Relaxed surfaces of Mg2RhFe3O8 (R-3m)

Miller indices refer to the conventional cell with roughly a = 6.0 Å, c = 14.6 Å. A slab's termination, or an adsorbate's site, needn't be the most stable one. Unless it was free, the lattice is the bulk crystal's, which may come from another functional.

A (01-12) slab (24 Fe, 16 Mg, 64 O and 8 Rh atoms), relaxed in r2SCAN+U with the first 52 atoms held:
112
Lattice="11.9862 0 0 0 11.9952 0 0 0 22.8187" pbc="T T F"
O 1.392 1.509 8.917
O 4.601 1.509 8.917
O 7.386 1.509 8.917
O 10.594 1.509 8.917
O 1.392 7.507 8.917
O 4.601 7.507 8.917
O 7.386 7.507 8.917
O 10.594 7.507 8.917
Fe 0 2.994 9.002
Fe 5.993 2.994 9.002
Rh 0 5.993 9.002
Rh 5.993 5.993 9.002
Fe 0 8.992 9.002
Fe 5.993 8.992 9.002
Rh 0 11.991 9.002
Rh 5.993 11.991 9.002
O 1.392 4.479 9.087
O 4.601 4.479 9.087
O 7.386 4.479 9.087
O 10.594 4.479 9.087
O 1.392 10.477 9.087
O 4.601 10.477 9.087
O 7.386 10.477 9.087
O 10.594 10.477 9.087
Mg 2.997 1.47 10.078
Mg 8.99 1.47 10.078
Mg 2.997 7.468 10.078
Mg 8.99 7.468 10.078
O 0 3.117 11.033
O 5.993 3.117 11.033
O 0 9.115 11.033
O 5.993 9.115 11.033
Fe 1.498 4.491 11.121
Fe 4.495 4.491 11.121
Fe 7.491 4.491 11.121
Fe 10.488 4.491 11.121
O 0 5.871 11.057
O 5.993 5.871 11.057
Fe 1.498 10.489 11.121
Fe 4.495 10.489 11.121
Fe 7.491 10.489 11.121
Fe 10.488 10.489 11.121
O 0 11.868 11.057
O 5.993 11.868 11.057
O 2.997 3.112 11.186
O 8.99 3.112 11.186
O 2.997 5.866 11.21
O 8.99 5.866 11.21
O 2.997 9.11 11.186
O 8.99 9.11 11.186
O 2.997 11.864 11.21
O 8.99 11.864 11.21
O 2.999 0.047 6.723
O 2.999 2.942 6.721
O 2.994 6.045 6.724
O 2.994 8.94 6.72
O 8.991 0.183 6.816
O 8.991 2.759 6.82
O 8.988 6.18 6.816
O 8.989 8.757 6.82
O 0.134 0.116 6.913
O 5.862 0.118 6.921
O 0.13 6.116 6.921
O 5.859 6.114 6.913
Fe 1.589 1.497 6.988
Fe 4.402 1.499 6.988
Fe 7.55 1.463 6.975
Fe 10.44 1.466 6.977
O 0.149 2.866 6.958
O 5.844 2.87 6.97
Mg 1.527 4.501 7.032
Mg 4.467 4.504 7.029
Fe 1.592 7.495 6.988
Fe 4.405 7.496 6.988
Fe 7.54 7.462 6.976
Fe 10.43 7.462 6.975
O 0.148 8.867 6.97
O 5.844 8.864 6.958
Mg 1.525 10.501 7.028
Mg 4.466 10.499 7.032
Mg 8.993 4.479 7.788
Mg 8.986 10.477 7.788
Mg 5.993 1.364 12.118
Mg 0.001 7.361 12.119
Mg 0.002 1.53 12.321
Mg 5.992 7.528 12.321
Fe 3.102 0.156 13.14
Fe 8.886 0.154 13.144
O 1.726 4.574 13.109
O 10.256 4.572 13.111
Fe 2.892 6.153 13.14
Fe 9.095 6.152 13.143
O 4.267 10.573 13.109
O 7.723 10.569 13.111
Rh 3 3.011 13.156
Rh 8.985 3.007 13.157
O 4.406 4.514 13.159
O 7.578 4.507 13.16
Rh 2.993 9.008 13.156
Rh 8.994 9.005 13.157
O 1.587 10.511 13.158
O 10.401 10.506 13.161
O 1.723 1.463 13.29
O 10.266 1.46 13.289
O 4.503 1.642 13.345
O 7.487 1.633 13.344
O 4.271 7.461 13.29
O 7.715 7.458 13.289
O 1.492 7.638 13.345
O 10.494 7.632 13.344
Mg 5.988 3.44 13.595
Mg 0.003 9.438 13.595

A (01-12) slab with OH added as an adsorbate (24 Fe, 1 H, 16 Mg, 65 O and 8 Rh atoms, net moment 0.2 μB), relaxed in r2SCAN+U with the first 30 atoms held:
114
Lattice="11.9862 0 0 0 11.9952 0 0 0 22.8187" pbc="T T F"
O 2.999 0.047 6.725
O 2.999 2.942 6.723
O 2.994 6.045 6.726
O 2.994 8.94 6.722
O 8.991 0.183 6.818
O 8.991 2.759 6.822
O 8.988 6.18 6.818
O 8.989 8.757 6.822
O 0.134 0.116 6.915
O 5.862 0.118 6.923
O 0.13 6.116 6.923
O 5.859 6.114 6.915
Fe 1.589 1.497 6.99
Fe 4.402 1.499 6.989
Fe 7.55 1.463 6.977
Fe 10.44 1.466 6.978
O 0.149 2.866 6.96
O 5.844 2.87 6.972
Mg 1.527 4.501 7.034
Mg 4.467 4.504 7.031
Fe 1.592 7.495 6.989
Fe 4.405 7.496 6.99
Fe 7.54 7.462 6.978
Fe 10.43 7.462 6.977
O 0.148 8.867 6.972
O 5.844 8.864 6.96
Mg 1.525 10.501 7.03
Mg 4.466 10.499 7.034
Mg 8.993 4.479 7.79
Mg 8.986 10.477 7.79
O 1.392 1.501 8.945
O 4.624 1.499 8.936
O 7.404 1.53 8.933
O 10.59 1.517 8.926
O 4.607 7.512 8.939
O 7.397 7.525 8.926
O 10.59 7.529 8.945
Rh 11.975 0.016 8.997
Fe 6.048 3.023 9.001
Fe 11.954 2.995 9.031
O 1.294 4.465 9.036
O 4.658 4.51 9.01
Rh 6.019 6.017 8.997
Rh 11.941 5.97 8.979
O 1.368 7.493 8.964
Fe 6.034 9.008 9.019
Fe 11.969 8.988 9.019
O 1.326 10.481 9.038
O 4.687 10.478 9.04
Rh 6.033 11.992 8.979
O 7.41 4.499 9.101
O 10.546 4.451 9.08
O 7.427 10.466 9.071
O 10.593 10.47 9.061
Mg 3.017 1.534 10.03
Mg 3.011 7.527 10.034
Mg 9.002 1.462 10.066
Mg 8.976 7.43 10.065
O 5.932 3.115 10.996
Fe 4.426 4.566 10.993
O 11.894 5.73 10.989
O 5.992 5.913 11.047
O 6.066 11.82 11.003
O 2.946 3.142 11.135
O 11.934 3.056 11.079
O 2.896 5.922 11.089
O 6.02 9.071 11.058
O 2.988 9.172 11.149
Fe 4.56 10.493 11.142
Fe 1.557 10.631 11.051
Fe 10.519 10.557 11.071
O 0.006 11.925 11.057
O 3.066 11.929 11.108
O 9.012 11.85 11.144
O 8.887 3.064 11.249
Fe 1.452 4.436 11.159
Fe 10.428 4.401 11.173
Fe 7.377 4.514 11.244
O 8.971 5.843 11.188
O 0.042 9.145 11.159
O 9.071 9.08 11.19
Fe 7.497 10.441 11.168
Mg 0.099 7.295 11.981
Mg 6.099 1.43 12.067
Mg 6.022 7.515 12.341
Mg 0.056 1.531 12.377
O 4.353 4.672 12.976
Fe 9.014 0.033 13.12
Fe 3.161 0.232 13.061
O 1.722 4.622 13.117
Fe 2.92 6.195 13.052
Fe 9.242 6.239 13.097
Rh 9.067 8.955 13.15
Rh 3.029 9.077 13.111
O 7.772 10.465 13.117
O 10.43 10.491 13.142
O 1.652 10.608 13.085
O 4.315 10.633 13.088
O 4.547 1.684 13.214
Rh 8.88 2.907 13.208
Rh 3.069 3.123 13.186
O 7.293 4.146 13.212
O 10.076 4.519 13.175
O 4.282 7.519 13.248
O 1.539 7.686 13.242
O 7.627 1.379 13.314
O 1.812 1.538 13.319
O 10.284 1.482 13.287
O 7.768 7.408 13.291
O 10.609 7.609 13.251
Mg 0.099 9.412 13.351
Mg 5.532 3.484 13.989
O 3.804 3.388 15.107
H 3.547 2.649 15.663

A (01-12) slab with OH added as an adsorbate (24 Fe, 1 H, 16 Mg, 65 O and 8 Rh atoms, net moment 1 μB), relaxed in r2SCAN+U with the first 30 atoms held:
114
Lattice="11.9862 0 0 0 11.9952 0 0 0 22.8187" pbc="T T F"
O 2.999 0.047 6.725
O 2.999 2.942 6.723
O 2.994 6.045 6.726
O 2.994 8.94 6.722
O 8.991 0.183 6.818
O 8.991 2.759 6.822
O 8.988 6.18 6.818
O 8.989 8.757 6.822
O 0.134 0.116 6.915
O 5.862 0.118 6.923
O 0.13 6.116 6.923
O 5.859 6.114 6.915
Fe 1.589 1.497 6.99
Fe 4.402 1.499 6.989
Fe 7.55 1.463 6.977
Fe 10.44 1.466 6.978
O 0.149 2.866 6.96
O 5.844 2.87 6.972
Mg 1.527 4.501 7.034
Mg 4.467 4.504 7.031
Fe 1.592 7.495 6.989
Fe 4.405 7.496 6.99
Fe 7.54 7.462 6.978
Fe 10.43 7.462 6.977
O 0.148 8.867 6.972
O 5.844 8.864 6.96
Mg 1.525 10.501 7.03
Mg 4.466 10.499 7.034
Mg 8.993 4.479 7.79
Mg 8.986 10.477 7.79
O 1.393 1.503 8.944
O 4.623 1.503 8.939
O 7.401 1.53 8.933
O 10.591 1.517 8.926
O 4.603 7.512 8.94
O 7.396 7.524 8.926
O 10.591 7.524 8.946
Rh 11.976 0.017 8.996
Fe 6.051 3.025 9.002
Fe 11.948 2.995 9.028
O 1.303 4.463 9.036
O 4.657 4.507 9.011
Rh 6.017 6.019 8.995
Rh 11.945 5.969 8.979
O 1.367 7.495 8.963
Fe 6.034 9.008 9.02
Fe 11.963 8.988 9.019
O 1.324 10.478 9.036
O 4.684 10.478 9.039
Rh 6.029 11.991 8.979
O 7.409 4.502 9.095
O 10.552 4.452 9.079
O 7.423 10.466 9.069
O 10.592 10.473 9.062
Mg 3.015 1.531 10.034
Mg 3.005 7.523 10.033
Mg 9.001 1.469 10.065
Mg 8.975 7.436 10.067
O 5.939 3.122 11.007
Fe 4.446 4.573 10.992
O 11.91 5.729 10.99
O 5.994 5.917 11.045
Fe 1.547 10.623 11.044
O 6.056 11.817 11.001
O 11.953 3.057 11.077
Fe 1.461 4.435 11.133
O 2.898 5.913 11.087
O 6.016 9.071 11.057
Fe 4.555 10.489 11.136
Fe 10.51 10.565 11.077
O 0.005 11.925 11.056
O 3.056 11.919 11.103
O 9.002 11.858 11.14
O 2.958 3.134 11.158
O 8.895 3.073 11.237
Fe 10.438 4.401 11.191
Fe 7.397 4.52 11.244
O 8.975 5.852 11.191
O 0.037 9.143 11.161
O 9.066 9.087 11.187
O 2.983 9.166 11.151
Fe 7.494 10.443 11.172
Mg 0.074 7.294 11.991
Mg 6.093 1.424 12.061
Mg 6.024 7.516 12.338
Mg 0.057 1.532 12.382
O 4.355 4.67 12.978
Fe 2.915 6.207 13.046
Fe 8.997 0.055 13.119
Fe 3.134 0.209 13.056
O 1.752 4.594 13.11
Fe 9.215 6.225 13.11
Rh 9.055 8.959 13.147
Rh 3.021 9.072 13.112
O 7.764 10.478 13.116
O 10.422 10.493 13.135
O 1.647 10.603 13.086
O 4.309 10.624 13.088
O 4.524 1.69 13.183
Rh 8.897 2.914 13.198
Rh 3.08 3.121 13.2
O 7.332 4.217 13.212
O 10.109 4.53 13.17
O 4.28 7.516 13.239
O 1.529 7.675 13.243
O 7.611 1.401 13.311
O 1.81 1.538 13.33
O 10.292 1.473 13.288
O 7.759 7.415 13.3
O 10.59 7.602 13.258
Mg 0.087 9.421 13.354
Mg 5.588 3.518 13.961
O 3.843 3.363 15.093
H 3.624 2.596 15.63

A (01-12) slab with O added as an adsorbate (24 Fe, 16 Mg, 65 O and 8 Rh atoms), relaxed in r2SCAN+U with the first 30 atoms held:
113
Lattice="11.9862 0 0 0 11.9952 0 0 0 22.8187" pbc="T T F"
O 2.999 0.047 6.725
O 2.999 2.942 6.723
O 2.994 6.045 6.726
O 2.994 8.94 6.722
O 8.991 0.183 6.818
O 8.991 2.759 6.822
O 8.988 6.18 6.818
O 8.989 8.757 6.822
O 0.134 0.116 6.915
O 5.862 0.118 6.923
O 0.13 6.116 6.923
O 5.859 6.114 6.915
Fe 1.589 1.497 6.99
Fe 4.402 1.499 6.989
Fe 7.55 1.463 6.977
Fe 10.44 1.466 6.978
O 0.149 2.866 6.96
O 5.844 2.87 6.972
Mg 1.527 4.501 7.034
Mg 4.467 4.504 7.031
Fe 1.592 7.495 6.989
Fe 4.405 7.496 6.99
Fe 7.54 7.462 6.978
Fe 10.43 7.462 6.977
O 0.148 8.867 6.972
O 5.844 8.864 6.96
Mg 1.525 10.501 7.03
Mg 4.466 10.499 7.034
Mg 8.993 4.479 7.79
Mg 8.986 10.477 7.79
O 1.395 1.504 8.94
O 7.381 1.533 8.937
O 10.587 1.526 8.923
O 4.598 7.498 8.942
O 7.387 7.52 8.925
O 10.603 7.525 8.939
Rh 11.966 0.02 8.99
O 4.615 1.512 8.962
Fe 6.021 2.989 9.031
Fe 11.956 3.001 9.016
O 1.331 4.468 9.031
Rh 6.006 6.012 8.998
Rh 11.971 5.978 8.974
O 1.381 7.504 8.963
Fe 6.029 9.001 9.024
Fe 11.954 8.992 9.037
O 1.301 10.471 9.028
O 4.675 10.465 9.018
Rh 6.016 11.982 8.968
O 4.679 4.476 9.05
O 7.397 4.48 9.069
O 10.577 4.462 9.057
O 7.407 10.462 9.06
O 10.578 10.482 9.072
Mg 8.988 7.51 10.049
Mg 2.993 1.52 10.076
Mg 8.989 1.51 10.055
Mg 3.002 7.485 10.053
O 0.01 5.749 10.98
Fe 1.523 10.621 11.029
O 3.019 11.849 11.021
O 6.011 11.767 10.969
O 11.961 11.929 11.042
O 0.004 3.052 11.051
Fe 1.517 4.41 11.116
Fe 4.466 4.541 11.064
Fe 7.512 4.621 11.087
O 2.968 5.883 11.126
O 5.992 5.911 11.055
O 9.045 5.912 11.124
O 5.978 9.07 11.056
Fe 4.479 10.477 11.087
Fe 10.463 10.612 11.103
O 8.933 11.914 11.14
O 3.039 3.125 11.206
O 6.001 3.138 11.198
O 8.941 3.141 11.181
Fe 10.518 4.44 11.177
O 2.946 9.13 11.16
O 9.032 9.137 11.178
O 11.983 9.147 11.189
Fe 7.465 10.437 11.189
Mg 5.934 1.272 12.08
Mg 0.013 7.281 12.053
Mg 11.978 1.517 12.337
Mg 5.995 7.524 12.337
Fe 3.016 0.074 13.134
Fe 8.855 0.207 13.1
Rh 8.977 3.044 13.145
O 4.399 4.504 13.129
O 1.76 4.553 13.092
O 7.644 4.609 13.125
O 10.279 4.586 13.112
Fe 2.898 6.161 13.086
Fe 9.109 6.191 13.089
Rh 2.99 9.043 13.119
Rh 9.013 9.04 13.142
O 1.617 10.603 13.09
O 7.719 10.598 13.129
O 10.374 10.581 13.127
O 4.241 10.668 13.069
O 1.773 1.433 13.199
O 4.375 1.52 13.219
O 10.244 1.489 13.27
O 7.444 1.67 13.29
Rh 3.028 3.01 13.339
O 4.252 7.482 13.253
O 7.734 7.494 13.256
O 1.532 7.627 13.252
O 10.501 7.638 13.267
Mg 0.008 9.479 13.343
Mg 6.076 3.489 13.39
O 3.038 3.084 15.075

A (01-12) slab with O added as an adsorbate (24 Fe, 16 Mg, 65 O and 8 Rh atoms, net moment 2 μB), relaxed in r2SCAN+U with the first 30 atoms held:
113
Lattice="11.9862 0 0 0 11.9952 0 0 0 22.8187" pbc="T T F"
O 2.999 0.047 6.725
O 2.999 2.942 6.723
O 2.994 6.045 6.726
O 2.994 8.94 6.722
O 8.991 0.183 6.818
O 8.991 2.759 6.822
O 8.988 6.18 6.818
O 8.989 8.757 6.822
O 0.134 0.116 6.915
O 5.862 0.118 6.923
O 0.13 6.116 6.923
O 5.859 6.114 6.915
Fe 1.589 1.497 6.99
Fe 4.402 1.499 6.989
Fe 7.55 1.463 6.977
Fe 10.44 1.466 6.978
O 0.149 2.866 6.96
O 5.844 2.87 6.972
Mg 1.527 4.501 7.034
Mg 4.467 4.504 7.031
Fe 1.592 7.495 6.989
Fe 4.405 7.496 6.99
Fe 7.54 7.462 6.978
Fe 10.43 7.462 6.977
O 0.148 8.867 6.972
O 5.844 8.864 6.96
Mg 1.525 10.501 7.03
Mg 4.466 10.499 7.034
Mg 8.993 4.479 7.79
Mg 8.986 10.477 7.79
O 1.397 1.502 8.942
O 7.38 1.531 8.938
O 10.589 1.522 8.922
O 4.598 7.498 8.941
O 7.388 7.518 8.923
O 10.603 7.526 8.94
Rh 11.971 0.02 8.994
O 4.615 1.507 8.962
Fe 6.025 2.996 9.029
Fe 11.95 3.003 9.015
O 1.327 4.466 9.028
O 4.675 4.479 9.044
Rh 6.007 6.013 8.996
Rh 11.968 5.977 8.973
O 1.377 7.504 8.96
Fe 6.029 9.003 9.018
Fe 11.954 8.994 9.033
O 1.314 10.477 9.041
O 4.671 10.465 9.029
Rh 6.015 11.978 8.97
O 7.397 4.483 9.069
O 10.573 4.463 9.056
O 7.408 10.461 9.059
O 10.582 10.481 9.071
Mg 2.999 7.486 10.046
Mg 8.985 7.499 10.049
Mg 2.994 1.529 10.069
Mg 8.993 1.504 10.052
O 11.982 3.053 11.045
O -0.001 5.745 10.976
O 5.991 5.912 11.05
Fe 1.511 10.596 11.05
O 6.011 11.754 10.971
O 11.973 11.927 11.047
Fe 1.508 4.409 11.111
Fe 4.459 4.555 11.053
Fe 7.501 4.61 11.101
O 2.956 5.886 11.117
O 9.036 5.905 11.133
O 5.998 9.049 11.051
Fe 4.512 10.432 11.128
Fe 10.469 10.608 11.105
O 3.036 11.884 11.103
O 8.941 11.906 11.137
O 3.037 3.13 11.202
O 6 3.142 11.175
O 8.938 3.131 11.18
Fe 10.507 4.436 11.181
O 2.944 9.13 11.152
O 9.042 9.127 11.178
O 11.984 9.141 11.184
Fe 7.477 10.431 11.186
Mg 5.983 1.292 12.041
Mg 0.001 7.272 12.052
Mg 11.981 1.533 12.349
Mg 5.997 7.513 12.346
Fe 3.088 0.139 13.065
Fe 8.87 0.191 13.102
Rh 8.969 3.032 13.144
O 4.387 4.541 13.113
O 1.739 4.556 13.088
O 7.61 4.574 13.128
O 10.264 4.585 13.119
Fe 2.892 6.164 13.079
Fe 9.101 6.18 13.099
Rh 2.986 9.019 13.114
Rh 9.013 9.027 13.142
O 1.621 10.566 13.096
O 4.282 10.573 13.076
O 7.724 10.587 13.124
O 10.377 10.565 13.126
O 1.754 1.499 13.222
O 4.462 1.614 13.226
O 10.247 1.484 13.271
O 7.469 1.643 13.278
Rh 3.023 3.047 13.342
O 4.256 7.469 13.251
O 7.731 7.482 13.269
O 1.512 7.611 13.253
O 10.497 7.627 13.272
Mg 6.017 3.449 13.402
Mg 0.005 9.453 13.359
O 3.067 3.127 15.078

A (01-12) slab with O2H added as an adsorbate (24 Fe, 1 H, 16 Mg, 66 O and 8 Rh atoms, net moment 1 μB), relaxed in r2SCAN+U with the first 30 atoms held:
115
Lattice="11.9862 0 0 0 11.9952 0 0 0 22.8187" pbc="T T F"
O 2.999 0.047 6.725
O 2.999 2.942 6.723
O 2.994 6.045 6.726
O 2.994 8.94 6.722
O 8.991 0.183 6.818
O 8.991 2.759 6.822
O 8.988 6.18 6.818
O 8.989 8.757 6.822
O 0.134 0.116 6.915
O 5.862 0.118 6.923
O 0.13 6.116 6.923
O 5.859 6.114 6.915
Fe 1.589 1.497 6.99
Fe 4.402 1.499 6.989
Fe 7.55 1.463 6.977
Fe 10.44 1.466 6.978
O 0.149 2.866 6.96
O 5.844 2.87 6.972
Mg 1.527 4.501 7.034
Mg 4.467 4.504 7.031
Fe 1.592 7.495 6.989
Fe 4.405 7.496 6.99
Fe 7.54 7.462 6.978
Fe 10.43 7.462 6.977
O 0.148 8.867 6.972
O 5.844 8.864 6.96
Mg 1.525 10.501 7.03
Mg 4.466 10.499 7.034
Mg 8.993 4.479 7.79
Mg 8.986 10.477 7.79
O 1.391 1.511 8.94
O 7.386 1.522 8.942
O 10.59 1.53 8.924
O 4.598 7.493 8.943
O 7.388 7.513 8.925
O 10.588 7.532 8.933
Rh 11.967 0.022 8.995
O 4.62 1.501 8.958
Fe 6.031 2.984 9.021
Fe 11.944 3.018 9.014
O 1.322 4.484 9.035
O 4.677 4.469 9.038
Rh 6.007 6.01 8.996
Rh 11.963 6.001 8.985
O 1.385 7.507 8.953
Fe 6.028 8.999 9.018
Fe 11.947 8.998 9.025
O 1.322 10.491 9.027
O 4.672 10.459 9.03
Rh 6.018 11.967 8.973
O 7.394 4.475 9.07
O 10.568 4.482 9.066
O 7.411 10.453 9.061
O 10.575 10.493 9.079
Mg 2.993 1.491 10.037
Mg 9.002 1.483 10.06
Mg 2.995 7.499 10.057
Mg 8.984 7.492 10.063
O 11.977 3.087 11.042
Fe 4.486 4.562 11.031
O 11.963 5.841 11.012
Fe 1.519 10.557 11.021
O 6.015 11.725 10.974
O 11.981 11.919 11.049
Fe 1.457 4.476 11.118
Fe 7.503 4.585 11.1
O 2.979 5.873 11.115
O 5.995 5.911 11.053
O 9.005 5.894 11.141
O 6.004 9.042 11.051
O 0.007 9.137 11.084
Fe 4.504 10.409 11.135
Fe 10.51 10.564 11.137
O 3.058 11.881 11.097
O 8.964 11.881 11.145
O 3.031 3.132 11.154
O 5.99 3.124 11.175
O 8.946 3.123 11.181
Fe 10.505 4.478 11.184
O 2.985 9.116 11.176
O 9.062 9.109 11.21
Fe 7.496 10.416 11.19
Mg 5.999 1.259 12.035
Mg 11.947 7.415 12.139
Mg 11.982 1.55 12.321
Mg 5.975 7.526 12.342
O 1.616 10.577 13.026
Fe 3.122 0.162 13.054
Fe 8.868 0.178 13.101
Rh 3.008 2.987 13.113
Rh 8.968 3 13.143
O 1.705 4.52 13.072
O 4.385 4.54 13.109
O 7.588 4.53 13.133
O 10.249 4.551 13.118
Fe 2.957 6.027 13.076
Fe 9.048 6.131 13.121
O 4.226 10.541 13.113
O 7.724 10.574 13.128
O 1.73 1.45 13.249
O 4.187 7.52 13.23
Rh 2.912 9.009 13.229
Rh 8.995 8.991 13.175
O 10.366 10.565 13.185
O 10.263 1.463 13.279
O 4.507 1.605 13.254
O 7.472 1.61 13.274
O 1.566 7.433 13.299
O 7.692 7.474 13.28
O 10.393 7.527 13.323
Mg 5.986 3.401 13.369
Mg 0.041 9.967 13.928
H 1.175 7.943 14.55
O 2.503 9.208 15.087
O 1.109 8.773 15.241

A (01-12) slab with O2H added as an adsorbate (24 Fe, 1 H, 16 Mg, 66 O and 8 Rh atoms, net moment 3 μB), relaxed in r2SCAN+U with the first 30 atoms held:
115
Lattice="11.9862 0 0 0 11.9952 0 0 0 22.8187" pbc="T T F"
O 2.999 0.047 6.725
O 2.999 2.942 6.723
O 2.994 6.045 6.726
O 2.994 8.94 6.722
O 8.991 0.183 6.818
O 8.991 2.759 6.822
O 8.988 6.18 6.818
O 8.989 8.757 6.822
O 0.134 0.116 6.915
O 5.862 0.118 6.923
O 0.13 6.116 6.923
O 5.859 6.114 6.915
Fe 1.589 1.497 6.99
Fe 4.402 1.499 6.989
Fe 7.55 1.463 6.977
Fe 10.44 1.466 6.978
O 0.149 2.866 6.96
O 5.844 2.87 6.972
Mg 1.527 4.501 7.034
Mg 4.467 4.504 7.031
Fe 1.592 7.495 6.989
Fe 4.405 7.496 6.99
Fe 7.54 7.462 6.978
Fe 10.43 7.462 6.977
O 0.148 8.867 6.972
O 5.844 8.864 6.96
Mg 1.525 10.501 7.03
Mg 4.466 10.499 7.034
Mg 8.993 4.479 7.79
Mg 8.986 10.477 7.79
O 1.393 1.507 8.943
O 7.382 1.522 8.942
O 10.591 1.529 8.927
O 4.603 7.495 8.94
O 7.391 7.519 8.925
O 10.589 7.53 8.933
Rh 11.968 0.02 8.996
O 4.616 1.501 8.962
Fe 6.028 2.987 9.032
Fe 11.947 3.011 9.022
O 1.318 4.478 9.024
O 4.691 4.467 9.03
Rh 6.013 6.012 8.992
Rh 11.961 5.997 8.979
O 1.379 7.509 8.952
Fe 6.025 8.998 9.02
Fe 11.947 8.995 9.025
O 1.318 10.486 9.031
O 4.668 10.459 9.034
Rh 6.012 11.968 8.976
O 7.401 4.478 9.07
O 10.571 4.476 9.067
O 7.407 10.454 9.064
O 10.574 10.491 9.079
Mg 2.992 1.486 10.049
Mg 8.997 1.493 10.058
Mg 2.996 7.488 10.051
Mg 8.986 7.5 10.061
Fe 4.47 4.602 11.029
O 2.981 5.845 11.04
O 11.966 5.829 10.999
O 6.011 5.919 11.046
Fe 1.512 10.543 11.03
O 5.999 11.73 10.981
O 0.015 3.097 11.054
Fe 1.498 4.507 11.083
Fe 7.515 4.597 11.095
O 9.026 5.907 11.144
O 5.995 9.04 11.061
O 11.984 9.132 11.103
Fe 4.492 10.403 11.139
Fe 10.496 10.576 11.126
O 3.042 11.87 11.109
O 8.952 11.889 11.139
O 11.979 11.915 11.051
O 3.034 3.13 11.162
O 5.999 3.136 11.183
O 8.955 3.133 11.18
Fe 10.519 4.471 11.189
O 2.979 9.102 11.175
O 9.051 9.119 11.207
Fe 7.481 10.423 11.188
Mg 5.992 1.273 12.038
Mg 11.975 7.382 12.119
Mg 0 1.545 12.321
Mg 5.972 7.506 12.339
O 1.592 10.527 13.039
Fe 3.104 0.143 13.065
Fe 8.866 0.19 13.095
Rh 3.015 3.003 13.118
Rh 8.972 3.023 13.143
O 1.762 4.602 13.078
O 4.392 4.573 13.092
O 7.605 4.561 13.131
O 10.259 4.576 13.126
Fe 9.076 6.165 13.115
O 4.197 10.513 13.12
O 7.708 10.584 13.126
O 4.479 1.598 13.244
Fe 2.975 5.999 13.156
O 4.153 7.437 13.213
Rh 2.89 8.965 13.224
Rh 8.989 9.015 13.172
O 10.344 10.588 13.174
O 1.737 1.461 13.251
O 10.259 1.479 13.265
O 7.474 1.63 13.271
Mg 5.999 3.445 13.346
O 1.588 7.354 13.29
O 7.7 7.481 13.278
O 10.441 7.588 13.332
Mg 11.967 9.81 13.84
H 1.168 7.863 14.591
O 2.492 9.133 15.083
O 1.094 8.708 15.227

A (01-12) slab with O2H added as an adsorbate (24 Fe, 1 H, 16 Mg, 66 O and 8 Rh atoms, net moment 3 μB), relaxed in r2SCAN+U with the first 30 atoms held:
115
Lattice="11.9862 0 0 0 11.9952 0 0 0 22.8187" pbc="T T F"
O 2.999 0.047 6.725
O 2.999 2.942 6.723
O 2.994 6.045 6.726
O 2.994 8.94 6.722
O 8.991 0.183 6.818
O 8.991 2.759 6.822
O 8.988 6.18 6.818
O 8.989 8.757 6.822
O 0.134 0.116 6.915
O 5.862 0.118 6.923
O 0.13 6.116 6.923
O 5.859 6.114 6.915
Fe 1.589 1.497 6.99
Fe 4.402 1.499 6.989
Fe 7.55 1.463 6.977
Fe 10.44 1.466 6.978
O 0.149 2.866 6.96
O 5.844 2.87 6.972
Mg 1.527 4.501 7.034
Mg 4.467 4.504 7.031
Fe 1.592 7.495 6.989
Fe 4.405 7.496 6.99
Fe 7.54 7.462 6.978
Fe 10.43 7.462 6.977
O 0.148 8.867 6.972
O 5.844 8.864 6.96
Mg 1.525 10.501 7.03
Mg 4.466 10.499 7.034
Mg 8.993 4.479 7.79
Mg 8.986 10.477 7.79
O 1.391 1.504 8.94
O 7.382 1.533 8.937
O 10.586 1.526 8.925
O 4.598 7.498 8.943
O 7.39 7.519 8.925
O 10.602 7.525 8.939
Rh 11.965 0.018 8.988
O 4.619 1.51 8.958
Fe 6.022 2.99 9.034
Fe 11.952 3.003 9.018
O 1.326 4.468 9.038
O 4.679 4.48 9.046
Rh 6.008 6.013 8.997
Rh 11.968 5.979 8.976
O 1.381 7.503 8.963
Fe 6.031 9.001 9.023
Fe 11.957 8.991 9.039
O 1.303 10.471 9.029
O 4.678 10.465 9.019
Rh 6.02 11.982 8.968
O 7.395 4.479 9.076
O 10.574 4.464 9.061
O 7.409 10.462 9.058
O 10.58 10.477 9.07
Mg 2.995 1.516 10.06
Mg 8.988 1.498 10.057
Mg 3.001 7.494 10.054
Mg 8.988 7.492 10.053
O 11.98 5.754 10.98
Fe 1.534 10.631 11.032
O 6.022 11.768 10.966
O 3.031 11.856 11.022
O 11.959 11.921 11.036
O 0.002 3.056 11.058
Fe 1.497 4.419 11.129
Fe 4.468 4.561 11.055
Fe 7.502 4.601 11.107
O 2.953 5.889 11.128
O 5.996 5.915 11.051
O 9.034 5.898 11.136
O 5.981 9.07 11.055
Fe 4.488 10.482 11.09
Fe 10.467 10.594 11.103
O 8.944 11.899 11.139
O 3.043 3.135 11.167
O 5.987 3.135 11.206
O 8.94 3.128 11.184
Fe 10.506 4.437 11.186
O 0.004 9.145 11.192
O 2.953 9.138 11.164
O 9.034 9.121 11.179
Fe 7.472 10.433 11.187
Mg 5.932 1.256 12.103
Mg 0.017 7.282 12.065
Mg 11.976 1.501 12.321
Mg 6.001 7.527 12.336
Fe 3.045 0.112 13.141
Fe 8.869 0.188 13.101
Rh 8.967 3.023 13.147
O 1.699 4.601 13.129
O 4.366 4.552 13.113
O 7.612 4.57 13.136
O 10.266 4.575 13.127
Fe 2.918 6.184 13.078
Fe 9.101 6.176 13.102
Rh 9.018 9.022 13.144
Rh 2.998 9.071 13.125
O 1.628 10.629 13.087
O 7.726 10.58 13.126
O 10.382 10.562 13.129
O 4.258 10.689 13.074
O 1.785 1.449 13.154
Rh 3.009 3.034 13.229
O 4.261 7.51 13.249
O 10.253 1.479 13.269
O 4.421 1.558 13.29
O 7.466 1.633 13.283
O 7.731 7.481 13.266
O 10.494 7.611 13.272
O 1.537 7.656 13.26
Mg 0.033 9.489 13.345
Mg 6.005 3.469 13.392
H 1.401 4.11 14.763
O 2.947 3.104 15.12
O 1.787 3.707 15.594
